Relaxed structures: P43212 SiO2(100) on P63mc CdSe(0001)A

2 cells of SiO2(100) on 8 of CdSe(0001)A, with [001] along [11-20]; the film is strained by +0.7% and −0.3% in the plane and −0.3% along its normal. The learned potential PET-MAD placed the film on the substrate, for up to three pairs of terminations. DFT then relaxed up to 6 Å on each side of the interface, with the rest of the substrate held and the rest of the film rigid, and the same atoms of each slab alone.

The interface (56 Cd, 120 O, 56 Se and 60 Si atoms), relaxed in r2SCAN+rVV10:
292
Lattice="8.6569 0 0 0 14.9942 0 0 0 56" pbc="T T F"
Cd 6.493 3.735 7.184
Cd 2.165 11.232 7.184
Se 2.168 1.248 7.978
Se 6.496 8.745 7.978
Se 6.497 1.343 8.213
Se 4.42 4.94 8.217
Se 8.565 4.949 8.199
Se 2.169 8.84 8.213
Se 0.092 12.437 8.217
Se 4.236 12.446 8.199
Cd 2.167 6.235 8.878
Cd 6.496 13.732 8.878
Cd 0.19 2.4 9.18
Cd 4.155 2.378 9.183
Cd 6.492 6.456 9.181
Cd 4.519 9.897 9.18
Cd 8.483 9.875 9.183
Cd 2.164 13.953 9.181
Se 2.164 6.247 11.597
Se 6.492 13.744 11.597
Se 0.008 2.495 11.801
Se 4.32 2.494 11.802
Se 6.492 6.257 11.803
Se 4.336 9.992 11.801
Se 8.648 9.991 11.802
Se 2.164 13.755 11.803
Cd 2.164 1.25 12.607
Cd 6.493 1.25 12.607
Cd 0 4.998 12.607
Cd 4.329 4.998 12.607
Cd 2.164 8.747 12.607
Cd 6.493 8.747 12.607
Cd 0 12.495 12.607
Cd 4.329 12.495 12.607
Se 2.164 1.25 15.26
Se 6.493 1.25 15.26
Se 0 4.998 15.26
Se 4.329 4.998 15.26
Se 2.164 8.747 15.26
Se 6.493 8.747 15.26
Se 0 12.495 15.26
Se 4.329 12.495 15.26
Cd 0 2.499 16.131
Cd 4.329 2.499 16.131
Cd 2.164 6.248 16.131
Cd 6.493 6.248 16.131
Cd 0 9.996 16.131
Cd 4.329 9.996 16.131
Cd 2.164 13.745 16.131
Cd 6.493 13.745 16.131
Se 0 2.499 18.784
Se 4.329 2.499 18.784
Se 2.164 6.248 18.784
Se 6.493 6.248 18.784
Se 0 9.996 18.784
Se 4.329 9.996 18.784
Se 2.164 13.745 18.784
Se 6.493 13.745 18.784
Cd 2.164 1.25 19.656
Cd 6.493 1.25 19.656
Cd 0 4.998 19.656
Cd 4.329 4.998 19.656
Cd 2.164 8.747 19.656
Cd 6.493 8.747 19.656
Cd 0 12.495 19.656
Cd 4.329 12.495 19.656
Se 2.164 1.25 22.308
Se 6.493 1.25 22.308
Se 0 4.998 22.308
Se 4.329 4.998 22.308
Se 2.164 8.747 22.308
Se 6.493 8.747 22.308
Se 0 12.495 22.308
Se 4.329 12.495 22.308
Cd 0 2.499 23.18
Cd 4.329 2.499 23.18
Cd 2.164 6.248 23.18
Cd 6.493 6.248 23.18
Cd 0 9.996 23.18
Cd 4.329 9.996 23.18
Cd 2.164 13.745 23.18
Cd 6.493 13.745 23.18
Se 0.217 2.482 25.79
Se 4.454 2.589 25.842
Se 6.453 6.263 25.795
Se 0.204 9.964 25.787
Se 6.394 13.715 25.803
Se 2.062 6.356 25.896
Se 4.419 10.133 25.85
Se 2.07 13.846 25.903
Cd 6.701 1.266 26.501
Cd 4.226 5.1 26.538
Cd 6.652 8.821 26.522
Cd 8.574 4.97 26.707
Cd 8.559 12.47 26.657
Cd 4.183 12.6 26.775
Cd 2.386 1.35 26.851
Cd 2.386 8.855 26.868
Se 6.019 0.832 28.958
Se 5.974 8.351 28.977
Se 8.293 11.777 29.122
Se 8.227 4.328 29.162
Se 2.258 0.772 29.486
Se 2.215 8.213 29.473
Se 4.09 5.03 29.831
Se 4.125 12.587 29.82
Cd 8.467 1.72 30.065
Cd 5.773 3.116 30.108
Cd 8.421 9.139 30.067
Cd 5.822 10.68 30.065
Cd 6.865 13.662 30.108
Cd 6.696 6.148 30.193
O 8.18 14.837 31.334
O 8.098 7.297 31.359
Si 2.719 1.528 31.586
Si 2.688 9 31.561
O 2.259 10.562 31.595
Si 2.782 12.09 31.638
O 7.272 2.799 31.685
O 2.238 3.074 31.653
Si 2.758 4.607 31.662
O 1.52 5.612 31.664
O 7.281 10.319 31.673
O 1.549 13.1 31.678
O 4.225 1.384 32.204
O 4.182 8.822 32.192
Si 0.665 6.863 32.266
Si 0.714 14.372 32.268
O 1.769 0.613 32.52
O 1.692 8.13 32.493
O 3.633 4.788 32.994
O 3.683 12.232 32.959
Si 7.044 2.977 33.243
Si 7.047 10.482 33.233
O 6.184 4.339 33.519
O 5.265 6.769 33.511
O 6.227 11.862 33.539
O 5.237 14.269 33.502
Si 4.909 0.851 33.614
Si 4.895 8.339 33.601
O 0.132 6.442 33.719
O 0.137 13.966 33.709
O 6.209 9.222 33.841
O 6.24 1.705 33.875
Si 4.906 5.234 33.878
Si 4.92 12.726 33.873
O 8.423 3.117 34.077
O 8.427 10.574 34.074
O 3.95 1.076 34.884
O 3.945 8.561 34.878
Si 0.527 6.39 35.263
Si 0.525 13.892 35.255
O 4.454 5.011 35.408
O 4.456 12.506 35.403
O 1.876 2.498 35.465
Si 0.542 3.382 35.457
O 1.885 10.005 35.471
Si 0.539 10.872 35.451
O 1.01 4.907 35.63
O 1.741 7.361 35.631
O 0.995 12.402 35.604
O 1.75 14.848 35.633
Si 2.663 1.153 35.831
Si 2.663 8.653 35.831
O 7.862 6.811 36.073
O 7.864 14.313 36.071
O 8.285 3.053 36.741
O 8.285 10.55 36.741
Si 4.837 4.915 36.968
Si 4.837 12.413 36.968
O 5.742 3.615 37.254
O 5.649 6.252 37.336
O 5.742 11.112 37.254
O 5.649 13.749 37.336
O 3.092 1.19 37.383
O 6.562 1.171 37.414
Si 6.993 7.125 37.379
O 3.092 8.687 37.383
O 6.562 8.668 37.414
Si 6.993 14.622 37.379
Si 7.003 2.7 37.642
Si 7.003 10.197 37.642
O 3.496 4.859 37.848
O 3.496 12.356 37.848
O 7.813 6.729 38.706
O 7.813 14.226 38.706
Si 2.666 1.417 38.916
Si 2.666 8.915 38.916
O 2.245 2.947 39.168
O 7.431 2.939 39.172
Si 2.666 4.497 39.176
O 1.317 5.365 39.203
O 2.245 10.444 39.168
O 7.431 10.436 39.172
Si 2.666 11.994 39.176
O 1.317 12.862 39.203
O 1.386 0.516 39.289
O 1.386 8.013 39.289
Si 0.501 6.701 39.581
Si 0.501 14.198 39.581
O 3.94 1.024 39.814
O 3.94 8.521 39.814
O 3.544 4.806 40.49
O 3.544 12.303 40.49
Si 6.994 2.955 40.716
Si 6.994 10.452 40.716
O 6.09 4.258 40.997
O 6.09 11.755 40.997
Si 4.832 0.744 41.125
O 6.173 1.623 41.083
O 0.076 6.672 41.129
Si 4.832 8.241 41.125
O 6.173 9.12 41.083
O 0.076 14.169 41.129
O 5.266 6.697 41.154
O 5.266 14.194 41.154
Si 4.827 5.169 41.387
Si 4.827 12.666 41.387
O 8.333 3.009 41.597
O 8.333 10.506 41.597
O 4.012 1.129 42.454
O 4.012 8.626 42.454
Si 0.5 6.452 42.663
Si 0.5 13.949 42.663
O 1.86 2.509 42.95
Si 0.507 3.371 42.925
O 0.923 4.923 42.92
O 4.403 4.926 42.917
O 1.86 10.006 42.95
Si 0.507 10.868 42.925
O 0.923 12.42 42.92
O 4.403 12.424 42.917
O 1.775 7.359 43.036
O 1.775 14.856 43.036
Si 2.668 1.168 43.329
Si 2.668 8.665 43.329
O 7.88 6.844 43.557
O 7.88 14.341 43.557
O 8.268 2.755 44.186
O 8.268 10.252 44.186
Si 4.949 4.716 44.407
Si 4.949 12.213 44.407
O 5.689 3.244 44.523
O 5.689 10.742 44.523
O 3.15 1.177 44.857
O 3.15 8.674 44.857
O 5.99 5.869 44.978
Si 7.305 6.797 45.044
O 5.99 13.367 44.978
Si 7.305 14.294 45.044
Si 7.025 2.64 45.19
Si 7.025 10.137 45.19
O 3.681 4.734 45.352
O 3.681 12.231 45.352
O 6.714 0.895 45.667
O 6.714 8.392 45.667
O 8.371 6.39 46.105
O 8.371 13.887 46.105
Si 2.94 1.336 46.453
O 7.31 3.395 46.538
Si 2.94 8.833 46.453
O 7.31 10.893 46.538
O 1.723 0.421 46.84
Si 3.086 4.399 46.84
O 1.723 7.918 46.84
Si 3.086 11.896 46.84
O 2.674 2.871 46.86
O 2.674 10.368 46.86
O 4.35 0.903 47.124
O 4.35 8.4 47.124
O 1.919 5.399 47.199
O 1.919 12.896 47.199
Si 5.959 0.706 47.29
Si 5.959 8.203 47.29
Si 0.839 6.628 47.393
Si 0.839 14.125 47.393
O 4.373 4.656 47.846
O 6.091 6.673 47.805
O 4.373 12.153 47.846
O 6.091 14.17 47.805
Si 5.861 5.152 48.038
Si 5.861 12.649 48.038
Si 7.779 2.994 48.154
Si 7.779 10.491 48.154
O 6.73 1.688 48.267
O 6.73 9.185 48.267
O 0.578 2.891 48.589
O 0.578 10.389 48.589
O 6.848 4.276 48.815
O 0.082 6.732 48.76
O 6.848 11.773 48.815
O 0.082 14.23 48.76

The strained slab of P43212 SiO2(100) alone (120 O and 60 Si atoms), relaxed in r2SCAN+rVV10:
180
Lattice="8.6569 0 0 0 14.9942 0 0 0 30.72" pbc="T T F"
O 0.664 0.369 6.545
O 0.706 7.843 6.631
O 7.514 10.355 6.928
O 7.539 2.864 6.992
O 6.967 13.879 7.133
Si 8.458 14.076 7.082
O 0.878 12.836 7.191
O 0.933 5.24 7.267
O 7.059 6.404 7.289
Si 8.558 6.554 7.41
Si 1.604 8.808 7.462
O 3.103 8.411 7.678
Si 1.396 1.008 7.819
O 2.944 0.629 7.886
O 1.345 10.297 7.938
O 1.267 2.593 8.118
O 5.482 1.556 8.241
Si 6.615 2.759 8.2
Si 6.637 10.242 8.172
Si 1.547 11.872 8.238
Si 1.538 4.176 8.257
O 5.624 8.955 8.371
O 3.076 12.136 8.505
O 3.082 4.354 8.561
O 4.573 6.484 8.607
O 5.67 11.508 8.623
Si 4.351 0.585 8.731
O 5.734 4.061 8.702
Si 4.376 8.058 8.684
O 4.821 14.052 8.792
O 0.522 14.832 8.906
O 0.483 7.071 8.972
Si 4.506 4.96 9.096
Si 4.557 12.512 9.105
O 7.572 2.463 9.618
O 7.649 10.074 9.559
O 0.712 12.193 9.838
O 0.708 4.557 9.919
O 3.89 1.026 10.243
O 3.807 8.422 10.176
Si 0.534 13.967 10.317
Si 0.507 6.324 10.386
Si 0.134 2.951 10.484
Si 0.168 10.498 10.49
O 1.46 2.015 10.647
O 1.505 9.584 10.595
O 4.351 4.969 10.711
O 4.36 12.39 10.71
Si 2.586 0.942 11.143
Si 2.545 8.411 11.144
O 1.877 14.437 11.071
O 1.792 6.944 11.162
O 7.883 6.588 11.329
O 7.917 14.171 11.286
O 8.293 3.055 11.994
O 8.293 10.552 11.994
Si 4.844 4.918 12.221
Si 4.844 12.415 12.221
O 5.75 3.618 12.507
O 5.75 11.115 12.507
O 3.1 1.193 12.636
O 5.656 6.254 12.589
Si 7.001 7.127 12.632
O 3.1 8.69 12.636
O 5.656 13.751 12.589
Si 7.001 14.624 12.632
O 6.569 1.174 12.667
O 6.569 8.671 12.667
Si 7.011 2.702 12.895
Si 7.011 10.199 12.895
O 3.504 4.861 13.101
O 3.504 12.358 13.101
O 7.821 6.731 13.959
O 7.821 14.229 13.959
Si 2.674 1.42 14.168
Si 2.674 8.917 14.168
O 2.253 2.95 14.421
O 7.439 2.941 14.425
Si 2.673 4.5 14.429
O 2.253 10.447 14.421
O 7.439 10.438 14.425
Si 2.673 11.997 14.429
O 1.394 0.519 14.542
O 1.325 5.367 14.456
O 1.394 8.016 14.542
O 1.325 12.864 14.456
Si 0.509 6.703 14.834
Si 0.509 14.2 14.834
O 3.948 1.027 15.067
O 3.948 8.524 15.067
O 3.552 4.809 15.743
O 3.552 12.306 15.743
Si 7.001 2.957 15.969
Si 7.001 10.454 15.969
O 6.098 4.26 16.25
O 6.098 11.757 16.25
O 6.181 1.625 16.336
O 6.181 9.122 16.336
Si 4.84 0.746 16.378
O 0.084 6.675 16.382
O 5.274 6.699 16.407
Si 4.84 8.243 16.378
O 0.084 14.172 16.382
O 5.274 14.197 16.407
Si 4.835 5.172 16.64
Si 4.835 12.669 16.64
O 8.341 3.011 16.85
O 8.341 10.508 16.85
O 4.02 1.132 17.707
O 4.02 8.629 17.707
Si 0.508 6.454 17.916
Si 0.508 13.951 17.916
O 1.868 2.512 18.203
Si 0.515 3.373 18.177
O 0.931 4.925 18.173
O 4.41 4.929 18.17
O 1.868 10.009 18.203
Si 0.515 10.87 18.177
O 0.931 12.422 18.173
O 4.41 12.426 18.17
O 1.783 7.361 18.289
O 1.783 14.858 18.289
Si 2.676 1.171 18.582
Si 2.676 8.668 18.582
O 7.887 6.846 18.81
O 7.887 14.343 18.81
O 8.275 2.757 19.439
O 8.275 10.254 19.439
Si 4.957 4.718 19.66
Si 4.957 12.215 19.66
O 5.697 3.247 19.776
O 5.697 10.744 19.776
O 3.158 1.179 20.11
O 3.158 8.676 20.11
O 5.998 5.872 20.231
O 5.998 13.369 20.231
Si 7.313 6.8 20.297
Si 7.313 14.297 20.297
Si 7.033 2.642 20.443
Si 7.033 10.139 20.443
O 3.688 4.737 20.605
O 3.688 12.234 20.605
O 6.722 0.898 20.92
O 6.722 8.395 20.92
O 8.378 6.393 21.358
O 8.378 13.89 21.358
Si 2.948 1.338 21.706
Si 2.948 8.835 21.706
O 7.318 3.398 21.791
O 7.318 10.895 21.791
O 1.73 0.423 22.092
O 2.682 2.873 22.113
Si 3.094 4.401 22.092
O 1.73 7.92 22.092
O 2.682 10.37 22.113
Si 3.094 11.898 22.092
O 4.358 0.906 22.377
O 4.358 8.403 22.377
Si 5.967 0.708 22.543
O 1.927 5.401 22.452
Si 5.967 8.205 22.543
O 1.927 12.898 22.452
Si 0.846 6.63 22.646
Si 0.846 14.128 22.646
O 4.381 4.658 23.099
O 6.099 6.675 23.058
O 4.381 12.155 23.099
O 6.099 14.172 23.058
Si 5.869 5.155 23.291
Si 5.869 12.652 23.291
Si 7.787 2.997 23.407
Si 7.787 10.494 23.407
O 6.738 1.691 23.52
O 6.738 9.188 23.52
O 0.586 2.894 23.842
O 0.586 10.391 23.842
O 0.09 6.735 24.013
O 0.09 14.232 24.013
O 6.856 4.279 24.067
O 6.856 11.776 24.067

The interface (56 Cd, 120 O, 56 Se and 60 Si atoms), relaxed in r2SCAN+rVV10:
292
Lattice="8.6569 0 0 0 14.9942 0 0 0 56" pbc="T T F"
Cd 6.493 3.735 6.85
Cd 2.165 11.232 6.85
Se 2.168 1.248 7.644
Se 6.496 8.745 7.644
Se 6.497 1.343 7.879
Se 4.42 4.94 7.883
Se 8.565 4.949 7.865
Se 2.169 8.84 7.879
Se 0.092 12.437 7.883
Se 4.236 12.446 7.865
Cd 2.167 6.235 8.544
Cd 6.496 13.732 8.544
Cd 0.19 2.4 8.847
Cd 4.155 2.378 8.849
Cd 6.492 6.456 8.848
Cd 4.519 9.897 8.847
Cd 8.483 9.875 8.849
Cd 2.164 13.953 8.848
Se 2.164 6.247 11.263
Se 6.492 13.744 11.263
Se 0.008 2.495 11.467
Se 4.32 2.494 11.469
Se 6.492 6.257 11.469
Se 4.336 9.992 11.467
Se 8.648 9.991 11.469
Se 2.164 13.755 11.469
Cd 2.164 1.25 12.273
Cd 6.493 1.25 12.273
Cd 0 4.998 12.273
Cd 4.329 4.998 12.273
Cd 2.164 8.747 12.273
Cd 6.493 8.747 12.273
Cd 0 12.495 12.273
Cd 4.329 12.495 12.273
Se 2.164 1.25 14.926
Se 6.493 1.25 14.926
Se 0 4.998 14.926
Se 4.329 4.998 14.926
Se 2.164 8.747 14.926
Se 6.493 8.747 14.926
Se 0 12.495 14.926
Se 4.329 12.495 14.926
Cd 0 2.499 15.797
Cd 4.329 2.499 15.797
Cd 2.164 6.248 15.797
Cd 6.493 6.248 15.797
Cd 0 9.996 15.797
Cd 4.329 9.996 15.797
Cd 2.164 13.745 15.797
Cd 6.493 13.745 15.797
Se 0 2.499 18.45
Se 4.329 2.499 18.45
Se 2.164 6.248 18.45
Se 6.493 6.248 18.45
Se 0 9.996 18.45
Se 4.329 9.996 18.45
Se 2.164 13.745 18.45
Se 6.493 13.745 18.45
Cd 2.164 1.25 19.322
Cd 6.493 1.25 19.322
Cd 0 4.998 19.322
Cd 4.329 4.998 19.322
Cd 2.164 8.747 19.322
Cd 6.493 8.747 19.322
Cd 0 12.495 19.322
Cd 4.329 12.495 19.322
Se 2.164 1.25 21.974
Se 6.493 1.25 21.974
Se 0 4.998 21.974
Se 4.329 4.998 21.974
Se 2.164 8.747 21.974
Se 6.493 8.747 21.974
Se 0 12.495 21.974
Se 4.329 12.495 21.974
Cd 0 2.499 22.846
Cd 4.329 2.499 22.846
Cd 2.164 6.248 22.846
Cd 6.493 6.248 22.846
Cd 0 9.996 22.846
Cd 4.329 9.996 22.846
Cd 2.164 13.745 22.846
Cd 6.493 13.745 22.846
Se 0.018 2.425 25.52
Se 4.119 2.904 25.505
Se 6.255 6.155 25.486
Se 2.07 6.346 25.478
Se 0.007 10.041 25.477
Se 4.348 10.183 25.492
Se 2.422 13.65 25.497
Se 6.524 13.9 25.451
Cd 8.554 4.995 25.764
Cd 0.072 12.616 25.759
Cd 6.237 1.596 26.221
Cd 6.387 8.714 26.181
Cd 2.334 1.169 26.322
Cd 2.179 8.92 26.433
Cd 4.662 12.567 26.762
Cd 4.065 5.542 27.074
Se 6.252 0.583 28.56
Se 3.08 7.829 28.605
Se 7.159 8.523 28.602
Se 2.388 0.57 28.899
Cd 8.597 1.429 29.233
Se 5.209 4.608 29.318
Cd 7.764 6.151 29.341
Se 4.468 12.04 29.395
Cd 4.936 9.293 29.922
Se 0.329 11.189 29.944
Cd 4.624 1.895 30.057
Se 0.294 3.955 30.127
Cd 1.436 13.533 30.302
Cd 1.583 8.81 30.484
O 8.582 14.925 31.05
O 0.052 7.419 31.147
Si 5.334 12.967 31.337
Si 5.362 5.478 31.437
O 6.126 6.924 31.485
O 5.959 14.451 31.515
O 6.903 1.869 31.661
O 3.477 9.252 31.663
O 6.936 9.379 31.704
O 3.594 2.264 31.808
Si 7.637 10.85 31.758
Si 7.564 3.347 31.86
O 6.449 11.925 31.867
Si 7.324 0.288 31.951
Si 7.423 7.82 31.995
O 6.359 4.401 32.138
O 3.963 5.615 32.187
O 4.007 12.884 32.255
O 8.526 3.257 33.124
O 8.539 10.915 33.07
O 2.837 0.063 33.172
Si 3.349 1.628 33.222
Si 3.293 9.012 33.238
O 7.635 0.093 33.52
O 1.774 5.047 33.521
Si 3.093 5.968 33.518
O 2.674 7.522 33.491
O 1.775 12.682 33.538
Si 3.163 13.524 33.495
O 7.678 7.643 33.563
O 2.246 10.08 33.88
Si 1.143 3.646 34.027
Si 1.156 11.251 33.991
O 2.217 2.457 34.06
O 4.657 9.148 34.114
O 4.682 1.633 34.166
O 3.979 5.662 34.829
O 3.978 13.33 34.866
Si 7.431 0.016 35.115
Si 7.409 7.545 35.142
O 6.503 6.236 35.394
O 5.55 11.272 35.406
O 6.553 13.683 35.408
Si 5.356 2.164 35.528
O 5.666 3.749 35.477
O 0.519 3.816 35.495
Si 5.313 9.679 35.499
O 0.561 11.308 35.477
O 6.745 1.358 35.687
Si 5.251 5.283 35.742
O 6.718 8.908 35.664
Si 5.239 12.82 35.737
O 0.147 7.415 35.925
O 0.178 14.884 35.894
O 4.452 1.826 36.815
O 4.452 9.323 36.815
Si 0.941 4 37.023
Si 0.941 11.498 37.023
O 2.301 0.446 37.311
O 1.363 5.529 37.28
O 4.843 5.526 37.278
Si 0.948 7.081 37.285
O 2.301 7.943 37.311
O 1.363 13.026 37.28
O 4.843 13.023 37.278
Si 0.948 14.578 37.285
O 2.215 3.093 37.397
O 2.215 10.591 37.397
Si 3.108 1.786 37.69
Si 3.108 9.284 37.69
O 8.32 3.608 37.918
O 8.32 11.105 37.918
O 0.068 7.399 38.595
O 0.068 14.896 38.595
Si 5.277 5.537 38.822
Si 5.277 13.034 38.822
O 6.183 6.837 39.108
O 6.183 14.334 39.108
O 3.533 1.765 39.238
Si 7.434 3.327 39.233
O 6.089 4.2 39.19
O 3.533 9.262 39.238
Si 7.434 10.824 39.233
O 6.089 11.697 39.19
O 7.002 1.784 39.269
O 7.002 9.281 39.269
Si 7.443 0.255 39.497
Si 7.443 7.752 39.497
O 3.936 5.593 39.702
O 3.936 13.091 39.702
O 8.253 3.723 40.56
O 8.253 11.22 40.56
Si 3.106 1.537 40.77
Si 3.106 9.034 40.77
O 2.686 0.008 41.023
O 7.871 0.016 41.026
Si 3.106 5.955 41.031
O 2.686 7.505 41.023
O 7.871 7.513 41.026
Si 3.106 13.452 41.031
O 1.826 2.439 41.144
O 1.757 5.087 41.058
O 1.826 9.936 41.144
O 1.757 12.584 41.058
Si 0.941 3.752 41.435
Si 0.941 11.249 41.435
O 4.38 1.931 41.668
O 4.38 9.428 41.668
O 3.984 5.646 42.344
O 3.984 13.143 42.344
Si 7.434 0 42.57
Si 7.434 7.497 42.57
O 6.614 1.332 42.937
O 6.531 6.194 42.851
O 6.614 8.829 42.937
O 6.531 13.692 42.851
Si 5.273 2.211 42.98
O 0.517 3.78 42.983
O 5.706 3.755 43.008
Si 5.273 9.708 42.98
O 0.517 11.277 42.983
O 5.706 11.252 43.008
Si 5.267 5.283 43.242
Si 5.267 12.78 43.242
O 0.116 7.443 43.451
O 0.116 14.941 43.451
O 4.423 1.889 44.307
O 4.423 9.386 44.307
Si 0.842 3.922 44.546
Si 0.842 11.419 44.546
O 2.377 0.328 44.666
O 2.377 7.825 44.666
O 4.856 5.562 44.78
Si 0.943 7.077 44.779
O 4.856 13.06 44.78
Si 0.943 14.574 44.779
O 1.203 5.465 44.916
O 1.203 12.963 44.916
O 2.098 2.995 44.993
O 2.098 10.492 44.993
Si 3.079 1.7 45.162
Si 3.079 9.197 45.162
O 8.192 3.454 45.378
O 8.192 10.951 45.378
O 0.208 0.14 46.07
O 0.208 7.638 46.07
Si 5.417 5.595 46.285
Si 5.417 13.092 46.285
O 6.417 6.791 46.549
O 6.417 14.288 46.549
O 5.97 4.122 46.648
O 5.97 11.619 46.648
O 3.512 1.554 46.703
Si 7.316 3.248 46.726
O 3.512 9.051 46.703
Si 7.316 10.745 46.726
O 7.105 1.731 47.112
O 7.105 9.228 47.112
Si 7.679 0.163 47.231
O 4.035 5.797 47.208
Si 7.679 7.66 47.231
O 4.035 13.294 47.208
O 8.221 4.061 47.899
O 8.221 11.558 47.899
Si 2.935 6.327 48.165
Si 2.935 13.824 48.165
Si 3.288 1.838 48.292
O 1.699 2.501 48.281
Si 1.06 3.91 48.283
Si 3.288 9.335 48.292
O 1.699 9.998 48.281
Si 1.06 11.407 48.283
O 1.89 5.221 48.642
O 8.212 7.144 48.584
O 1.89 12.718 48.642
O 8.212 14.642 48.584
O 2.897 0.237 48.812
O 2.897 7.734 48.812
O 4.222 2.675 49.147
O 4.222 10.172 49.147

The strained slab of P43212 SiO2(100) alone (120 O and 60 Si atoms), relaxed in r2SCAN+rVV10:
180
Lattice="8.6569 0 0 0 14.9942 0 0 0 32" pbc="T T F"
O 8.652 6.597 7.08
O 8.654 14.097 7.078
O 7.309 1.556 7.28
O 7.31 9.052 7.279
O 6.271 4.083 7.497
O 6.272 11.579 7.498
O 3.927 2.168 7.576
O 3.926 9.664 7.576
Si 5.425 5.395 7.789
O 6.067 6.8 7.763
Si 7.653 7.458 7.836
Si 5.426 12.892 7.79
O 6.068 14.296 7.762
Si 7.654 14.956 7.836
Si 7.313 2.959 7.931
Si 7.314 10.455 7.931
O 3.94 5.266 8.213
O 3.941 12.763 8.214
Si 3.386 1.639 8.915
O 8.389 3.467 8.926
Si 3.387 9.136 8.915
O 8.391 10.963 8.926
O 2.807 0.071 9.032
O 2.807 7.568 9.034
O 7.787 0.278 9.433
Si 3.011 6.043 9.385
O 7.787 7.775 9.433
Si 3.011 13.54 9.385
O 1.667 5.164 9.461
O 1.668 12.661 9.46
O 2.13 2.506 9.622
O 2.131 10.003 9.624
Si 1.111 3.697 9.845
Si 1.112 11.195 9.845
O 4.578 1.644 10.073
O 4.58 9.14 10.073
O 3.87 5.814 10.745
O 3.87 13.312 10.745
Si 7.404 0.096 10.979
Si 7.404 7.593 10.979
O 6.43 6.292 11.142
O 6.43 13.789 11.142
O 5.545 3.821 11.243
O 5.544 11.318 11.242
O 0.538 3.75 11.349
O 0.538 11.248 11.349
Si 5.292 2.209 11.373
Si 5.292 9.706 11.373
O 6.723 1.462 11.518
O 6.724 8.96 11.518
Si 5.174 5.365 11.587
Si 5.174 12.862 11.587
O 0.101 7.386 11.819
O 0.101 14.883 11.819
O 4.45 1.829 12.685
O 4.45 9.326 12.685
Si 0.938 4.004 12.893
Si 0.938 11.501 12.893
O 4.84 5.529 13.148
O 4.84 13.026 13.148
O 2.298 0.449 13.181
O 1.361 5.533 13.15
Si 0.945 7.085 13.155
O 2.298 7.946 13.181
O 1.361 13.03 13.15
Si 0.945 14.582 13.155
O 2.212 3.097 13.267
O 2.212 10.594 13.267
Si 3.105 1.79 13.56
Si 3.105 9.287 13.56
O 8.317 3.611 13.788
O 8.317 11.109 13.788
O 0.065 7.403 14.465
O 0.065 14.9 14.465
Si 5.274 5.54 14.693
Si 5.274 13.037 14.693
O 6.18 6.84 14.978
O 6.18 14.337 14.978
O 3.53 1.768 15.108
O 6.999 1.787 15.139
Si 7.431 3.33 15.103
O 6.086 4.204 15.06
O 3.53 9.265 15.108
O 6.999 9.284 15.139
Si 7.431 10.828 15.103
O 6.086 11.701 15.06
Si 7.44 0.259 15.367
Si 7.44 7.756 15.367
O 3.933 5.597 15.572
O 3.933 13.094 15.572
O 8.251 3.726 16.43
O 8.251 11.223 16.43
Si 3.103 1.541 16.64
Si 3.103 9.038 16.64
O 2.683 0.011 16.893
O 7.868 0.02 16.896
O 1.754 5.091 16.928
Si 3.103 5.958 16.901
O 2.683 7.508 16.893
O 7.868 7.517 16.896
O 1.754 12.588 16.928
Si 3.103 13.455 16.901
O 1.823 2.442 17.014
O 1.823 9.939 17.014
Si 0.939 3.755 17.305
Si 0.939 11.252 17.305
O 4.378 1.934 17.538
O 4.378 9.431 17.538
O 3.981 5.649 18.215
O 3.981 13.146 18.215
Si 7.431 0.004 18.44
Si 7.431 7.501 18.44
O 6.528 6.198 18.721
O 6.528 13.695 18.721
O 6.611 1.336 18.807
Si 5.27 2.215 18.85
O 6.611 8.833 18.807
Si 5.27 9.712 18.85
O 0.514 3.783 18.853
O 5.703 3.758 18.878
O 0.514 11.28 18.853
O 5.703 11.256 18.878
Si 5.264 5.286 19.112
Si 5.264 12.783 19.112
O 0.114 7.447 19.321
O 0.114 14.944 19.321
O 4.42 1.893 20.177
O 4.42 9.39 20.177
Si 0.839 3.925 20.416
Si 0.839 11.422 20.416
O 2.375 0.331 20.537
O 2.375 7.829 20.537
Si 0.94 7.08 20.649
Si 0.94 14.577 20.649
O 4.853 5.566 20.65
O 4.853 13.063 20.65
O 1.2 5.469 20.786
O 1.2 12.966 20.786
O 2.096 2.998 20.863
O 2.096 10.495 20.863
Si 3.076 1.704 21.032
Si 3.076 9.201 21.032
O 8.189 3.457 21.248
O 8.189 10.954 21.248
O 0.205 0.144 21.94
O 0.205 7.641 21.94
Si 5.415 5.598 22.155
Si 5.415 13.095 22.155
O 6.414 6.795 22.419
O 6.414 14.292 22.419
O 5.967 4.125 22.518
O 5.967 11.622 22.518
O 3.509 1.557 22.573
Si 7.313 3.251 22.596
O 3.509 9.055 22.573
Si 7.313 10.748 22.596
O 7.102 1.734 22.982
O 7.102 9.231 22.982
Si 7.676 0.167 23.101
O 4.032 5.8 23.078
Si 7.676 7.664 23.101
O 4.032 13.298 23.078
O 8.218 4.065 23.769
O 8.218 11.562 23.769
Si 2.933 6.33 24.035
Si 2.933 13.828 24.035
Si 3.285 1.841 24.162
O 1.696 2.504 24.151
Si 1.057 3.913 24.153
Si 3.285 9.338 24.162
O 1.696 10.001 24.151
Si 1.057 11.41 24.153
O 1.887 5.224 24.512
O 8.209 7.148 24.454
O 1.887 12.721 24.512
O 8.209 14.645 24.454
O 2.894 0.241 24.682
O 2.894 7.738 24.682
O 4.22 2.679 25.017
O 4.22 10.176 25.017
